Relaxed structures: R-3m LiRhO2(0001) on Cmcm Ta3N5(001)

8 cells of LiRhO2(0001) on 3 of Ta3N5(001), with [5-4-10] along [310]; the film is strained by −2.6% and −4.2% in the plane and +3.2% along its normal. The learned potential PET-MAD placed the film on the substrate, for up to three pairs of terminations. DFT then relaxed up to 6 Å on each side of the interface, with the rest of the substrate held and the rest of the film rigid, and the same atoms of each slab alone.

The interface (32 Li, 75 N, 64 O, 32 Rh and 45 Ta atoms), relaxed in r2SCAN+rVV10:
248
Lattice="5.811 5.1202 0 -5.811 5.1202 0 0 0 57.6" pbc="T T F"
N -1.94 2.02 6.846
N 1.934 2.02 6.846
N -0.003 7.14 6.846
Ta -0.003 1.461 7.112
Ta -1.94 6.581 7.112
Ta 1.934 6.581 7.112
N -1.939 4.817 7.569
N 1.935 4.817 7.569
N -0.002 9.937 7.569
Ta -1.938 3.241 8.671
Ta 1.936 3.241 8.671
Ta -0.001 8.361 8.671
N -0.001 2.507 8.781
N -1.938 7.627 8.781
N 1.936 7.627 8.781
N -1.935 4.658 10.179
N 1.939 4.658 10.179
N 0.002 9.778 10.179
N -1.938 1.987 10.583
N 1.937 1.987 10.583
N -0.001 7.107 10.583
Ta 0.002 1.381 10.781
Ta -1.935 6.501 10.781
Ta 1.939 6.501 10.781
Ta -1.937 3.752 11.993
Ta 1.937 3.752 11.993
Ta 0 8.872 11.993
N 0 3.158 12.133
N -1.937 8.278 12.133
N 1.937 8.278 12.133
N 0 0.482 12.601
N -1.937 5.602 12.601
N 1.937 5.602 12.601
Ta 0 2.016 13.945
N -1.937 2.694 13.945
N 1.937 2.694 13.945
Ta -1.937 7.136 13.945
Ta 1.937 7.136 13.945
N 0 7.814 13.945
N 0 0.482 15.289
N -1.937 5.602 15.289
N 1.937 5.602 15.289
N 0 3.158 15.756
N -1.937 8.278 15.756
N 1.937 8.278 15.756
Ta -1.937 3.752 15.896
Ta 1.937 3.752 15.896
Ta 0 8.872 15.896
Ta 0 1.369 17.129
Ta -1.937 6.489 17.129
Ta 1.937 6.489 17.129
N -1.937 1.963 17.269
N 1.937 1.963 17.269
N 0 7.083 17.269
N -1.937 4.639 17.737
N 1.937 4.639 17.737
N 0 9.759 17.737
N 0 2.426 19.081
Ta -1.937 3.104 19.081
Ta 1.937 3.104 19.081
N -1.937 7.547 19.081
N 1.937 7.547 19.081
Ta 0 8.224 19.081
N -1.937 4.639 20.425
N 1.937 4.639 20.425
N 0 9.759 20.425
N -1.937 1.963 20.892
N 1.937 1.963 20.892
N 0 7.083 20.892
Ta 0 1.369 21.032
Ta -1.937 6.489 21.032
Ta 1.937 6.489 21.032
Ta -1.937 3.752 22.265
Ta 1.937 3.752 22.265
Ta 0 8.872 22.265
N 0 3.158 22.405
N -1.937 8.278 22.405
N 1.937 8.278 22.405
N 0 0.482 22.873
N -1.937 5.602 22.873
N 1.937 5.602 22.873
Ta 0 2.016 24.217
N -1.937 2.694 24.217
N 1.937 2.694 24.217
Ta -1.937 7.136 24.217
Ta 1.937 7.136 24.217
N 0 7.814 24.217
N 0 0.482 25.561
N -1.937 5.602 25.561
N 1.937 5.602 25.561
N 0 3.158 26.028
N -1.937 8.278 26.028
N 1.937 8.278 26.028
Ta -1.937 3.752 26.168
Ta 1.937 3.752 26.168
Ta 0 8.872 26.168
Ta -0.001 1.367 27.381
Ta -1.943 6.49 27.388
Ta 1.942 6.49 27.388
N -1.936 1.972 27.56
N 1.936 1.972 27.56
N 0 7.081 27.555
N -1.961 4.645 28
N 1.96 4.645 28
N -0.001 9.757 27.979
N 0 2.432 29.341
Ta -1.918 3.127 29.393
Ta 1.917 3.127 29.393
N -1.948 7.536 29.386
N 1.948 7.537 29.386
Ta 0 8.232 29.376
N 0 9.834 30.585
N -1.803 4.736 30.682
N 1.803 4.736 30.681
N -1.922 2.003 31.138
N 1.921 2.003 31.138
N 0 7.09 31.136
Ta 0 1.322 31.154
Ta -1.943 6.484 31.201
Ta 1.943 6.484 31.201
Li -0.001 4.413 31.962
Li -2.663 3.823 32.17
Li 2.66 3.821 32.17
Li -0.001 8.777 32.154
O -0.001 0.878 33.214
O -1.516 8.463 33.23
O 1.513 8.463 33.231
O -2.71 5.931 33.26
O 2.708 5.932 33.26
O -0.002 5.845 33.448
O -1.403 3.404 33.458
O 1.4 3.404 33.458
Rh -4.324 5.074 34.358
Rh 4.322 5.074 34.357
Rh -0.001 7.623 34.408
Rh -0.001 2.482 34.51
Rh -2.897 7.611 34.456
Rh 2.895 7.611 34.456
Rh -1.43 5.049 34.553
Rh 1.427 5.049 34.552
O -0.001 9.386 35.442
O -1.492 1.573 35.589
O 1.49 1.573 35.589
O -2.978 4.182 35.594
O 2.976 4.183 35.594
O -1.416 6.82 35.613
O 1.413 6.82 35.613
O -0.001 4.126 35.739
Li -0.001 0.771 36.837
Li -1.444 3.339 36.886
Li 1.441 3.339 36.886
Li -2.926 5.893 36.859
Li -0.001 5.914 36.875
Li 2.924 5.893 36.859
Li -1.474 8.444 36.854
Li 1.472 8.444 36.854
O -0.001 2.498 38.126
O -4.359 5.058 38.126
O -1.454 5.058 38.126
O 1.451 5.058 38.126
O 4.357 5.058 38.126
O -2.907 7.618 38.126
O -0.001 7.618 38.126
O 2.904 7.618 38.126
Rh -1.453 1.634 39.266
Rh 1.452 1.634 39.266
Rh -2.906 4.194 39.266
Rh -0.001 4.194 39.266
Rh 2.905 4.194 39.266
Rh -1.453 6.754 39.266
Rh 1.452 6.754 39.266
Rh -0.001 9.314 39.266
O -0.001 0.769 40.406
O -1.454 3.329 40.406
O 1.452 3.329 40.406
O -2.907 5.889 40.406
O -0.001 5.889 40.406
O 2.904 5.889 40.406
O -1.454 8.449 40.406
O 1.452 8.449 40.406
Li -0.001 2.487 41.669
Li -4.359 5.047 41.669
Li -1.453 5.047 41.669
Li 1.452 5.047 41.669
Li 4.358 5.047 41.669
Li -2.906 7.607 41.669
Li -0.001 7.607 41.669
Li 2.905 7.607 41.669
O -1.454 1.645 42.931
O 1.452 1.645 42.931
O -2.907 4.205 42.931
O -0.001 4.205 42.931
O 2.904 4.205 42.931
O -1.454 6.765 42.931
O 1.452 6.765 42.931
O -0.001 9.325 42.931
Rh -0.001 0.78 44.071
Rh -1.454 3.341 44.071
Rh 1.452 3.34 44.071
Rh -2.906 5.901 44.071
Rh -0.001 5.901 44.071
Rh 2.905 5.901 44.071
Rh -1.453 8.461 44.071
Rh 1.452 8.461 44.071
O -0.001 2.476 45.211
O -4.359 5.036 45.211
O -1.454 5.036 45.211
O 1.452 5.036 45.211
O 4.357 5.036 45.211
O -2.907 7.596 45.211
O -0.001 7.596 45.211
O 2.904 7.596 45.211
Li -1.449 1.642 46.457
Li 1.456 1.642 46.457
Li -2.903 4.191 46.464
Li 0.002 4.191 46.464
Li 2.908 4.191 46.464
Li -1.449 6.762 46.457
Li 1.456 6.762 46.457
Li 0.002 9.312 46.464
O -0.002 0.767 47.721
O -1.454 3.382 47.691
O 1.451 3.382 47.691
O -2.908 5.887 47.721
O -0.002 5.887 47.721
O 2.903 5.887 47.721
O -1.454 8.502 47.691
O 1.451 8.502 47.691
Rh -0.002 2.482 48.821
Rh -2.907 7.602 48.821
Rh -0.002 7.602 48.821
Rh 2.904 7.602 48.821
Rh -4.359 5.056 48.877
Rh -1.454 5.056 48.877
Rh 1.452 5.056 48.877
Rh 4.357 5.056 48.877
O -1.454 1.647 49.959
O 1.451 1.647 49.959
O -2.906 4.156 50.022
O -0.001 4.156 50.022
O 2.905 4.156 50.022
O -1.454 6.767 49.959
O 1.452 6.767 49.959
O -0.001 9.276 50.022
Li -1.453 3.273 50.827
Li 1.453 3.273 50.827
Li -1.453 8.393 50.827
Li 1.453 8.393 50.827

The strained slab of R-3m LiRhO2(0001) alone (32 Li, 64 O and 32 Rh atoms), relaxed in r2SCAN+rVV10:
128
Lattice="5.811 5.1202 0 -5.811 5.1202 0 0 0 32" pbc="T T F"
Li -2.908 4.22 6.805
Li -0.002 4.22 6.805
Li 2.903 4.22 6.805
Li -0.002 9.341 6.806
O -1.455 3.373 7.622
O 1.451 3.373 7.622
O -1.455 8.493 7.622
O 1.451 8.493 7.622
O -0.002 0.754 7.689
O -2.908 5.874 7.689
O -0.002 5.874 7.689
O 2.903 5.874 7.689
Rh -0.002 2.465 8.778
Rh -4.36 5.041 8.818
Rh -1.455 5.041 8.818
Rh 1.45 5.041 8.818
Rh 4.356 5.041 8.818
Rh -2.908 7.585 8.778
Rh -0.002 7.585 8.778
Rh 2.903 7.585 8.778
O -1.455 1.631 9.93
O 1.451 1.631 9.93
O -1.455 6.751 9.93
O 1.451 6.751 9.93
O -2.908 4.144 9.962
O -0.002 4.144 9.962
O 2.903 4.144 9.962
O -0.002 9.265 9.962
Li -0.002 0.754 11.21
Li -1.455 3.331 11.195
Li 1.45 3.331 11.195
Li -2.908 5.875 11.21
Li -0.003 5.875 11.21
Li 2.903 5.877 11.21
Li -1.456 8.451 11.195
Li 1.45 8.451 11.195
O -0.002 2.482 12.459
O -4.361 5.042 12.459
O -1.455 5.042 12.459
O 1.45 5.042 12.459
O 4.356 5.042 12.459
O -2.908 7.602 12.459
O -0.002 7.602 12.459
O 2.903 7.602 12.459
Rh -1.455 1.618 13.599
Rh 1.451 1.618 13.599
Rh -2.907 4.178 13.599
Rh -0.002 4.178 13.599
Rh 2.904 4.178 13.599
Rh -1.455 6.738 13.599
Rh 1.451 6.738 13.599
Rh -0.002 9.298 13.599
O -0.002 0.753 14.739
O -1.455 3.313 14.739
O 1.45 3.313 14.739
O -2.908 5.873 14.739
O -0.002 5.873 14.739
O 2.903 5.873 14.739
O -1.455 8.434 14.739
O 1.45 8.434 14.739
Li -0.002 2.471 16.002
Li -4.36 5.031 16.002
Li -1.455 5.031 16.002
Li 1.451 5.031 16.002
Li 4.356 5.031 16.002
Li -2.907 7.591 16.002
Li -0.002 7.591 16.002
Li 2.904 7.591 16.002
O -1.455 1.629 17.264
O 1.45 1.629 17.264
O -2.908 4.189 17.264
O -0.002 4.189 17.264
O 2.903 4.189 17.264
O -1.455 6.749 17.264
O 1.45 6.749 17.264
O -0.002 9.309 17.264
Rh -0.002 0.765 18.404
Rh -1.455 3.325 18.404
Rh 1.451 3.325 18.404
Rh -2.907 5.885 18.404
Rh -0.002 5.885 18.404
Rh 2.904 5.885 18.404
Rh -1.455 8.445 18.404
Rh 1.451 8.445 18.404
O -0.002 2.46 19.544
O -4.361 5.02 19.544
O -1.455 5.02 19.544
O 1.45 5.02 19.544
O 4.356 5.02 19.544
O -2.908 7.58 19.544
O -0.002 7.58 19.544
O 2.903 7.58 19.544
Li -1.45 1.626 20.79
Li 1.455 1.626 20.79
Li -2.904 4.176 20.797
Li 0.001 4.176 20.797
Li 2.907 4.176 20.797
Li -1.45 6.746 20.79
Li 1.455 6.746 20.79
Li 0.001 9.296 20.797
O -1.455 3.366 22.024
O 1.45 3.366 22.024
O -1.455 8.487 22.024
O 1.45 8.487 22.024
O -0.003 0.751 22.055
O -2.909 5.871 22.055
O -0.003 5.871 22.055
O 2.902 5.871 22.055
Rh -0.003 2.466 23.154
Rh -4.36 5.041 23.21
Rh -1.455 5.041 23.21
Rh 1.451 5.041 23.21
Rh 4.356 5.041 23.21
Rh -2.908 7.587 23.154
Rh -0.003 7.587 23.154
Rh 2.903 7.587 23.154
O -1.455 1.631 24.292
O 1.45 1.631 24.292
O -1.455 6.751 24.292
O 1.45 6.751 24.292
O -2.907 4.14 24.355
O -0.002 4.14 24.355
O 2.904 4.14 24.355
O -0.002 9.26 24.355
Li -1.454 3.257 25.16
Li 1.452 3.257 25.16
Li -1.454 8.378 25.16
Li 1.452 8.378 25.16
